Relaxed surfaces of CuSe2 (Pa-3)

Miller indices refer to the conventional cell with roughly a = 6.1 Å. A slab's termination, or an adsorbate's site, needn't be the most stable one. Unless it was free, the lattice is the bulk crystal's, which may come from another functional.

A (100) slab with H added as an adsorbate (Cu8HSe16), relaxed in RPBE with the first 16 atoms held:
25
Lattice="6.2549 0 0 0 6.2549 0 0 0 24.891" pbc="T T F"
Se 2.384 2.317 5.795
Se 0.744 5.444 5.795
Cu 0.137 3.115 6.667
Cu 2.99 6.242 6.667
Se 5.551 0.643 7.022
Se 3.831 3.77 7.022
Se 2.427 0.761 9.009
Se 0.701 3.888 9.009
Cu 6.238 0.056 9.619
Cu 3.144 3.184 9.619
Se 5.566 2.491 10.33
Se 3.816 5.619 10.33
Se 2.439 2.491 12.061
Se 0.689 5.619 12.061
Cu 3.111 0.056 12.772
Cu 0.017 3.184 12.772
Se 5.515 0.759 13.435
Se 3.722 3.935 13.478
Se 0.56 3.906 15.292
Cu 5.682 0.053 15.775
Cu 3.055 3.415 15.855
Se 5.33 2.475 16.509
Se 2.143 0.939 16.653
Se 3.806 5.467 17.14
H 1.856 1.261 18.076

A (100) slab with H added as an adsorbate (Cu8HSe16), relaxed in RPBE with the first 16 atoms held:
25
Lattice="6.2549 0 0 0 6.2549 0 0 0 24.891" pbc="T T F"
Se 2.384 2.317 5.795
Se 0.744 5.444 5.795
Cu 0.137 3.115 6.667
Cu 2.99 6.242 6.667
Se 5.551 0.643 7.022
Se 3.831 3.77 7.022
Se 2.427 0.761 9.009
Se 0.701 3.888 9.009
Cu 6.238 0.056 9.619
Cu 3.144 3.184 9.619
Se 5.566 2.491 10.33
Se 3.816 5.619 10.33
Se 2.439 2.491 12.061
Se 0.689 5.619 12.061
Cu 3.111 0.056 12.772
Cu 0.017 3.184 12.772
Se 5.551 0.77 13.394
Se 3.855 3.902 13.36
Se 2.488 0.746 15.308
Se 0.576 3.898 15.357
Cu 2.952 3.447 15.575
Cu 6.167 0.051 15.742
H 4.5 2.539 16.487
Se 3.841 5.556 16.63
Se 5.948 2.265 16.94
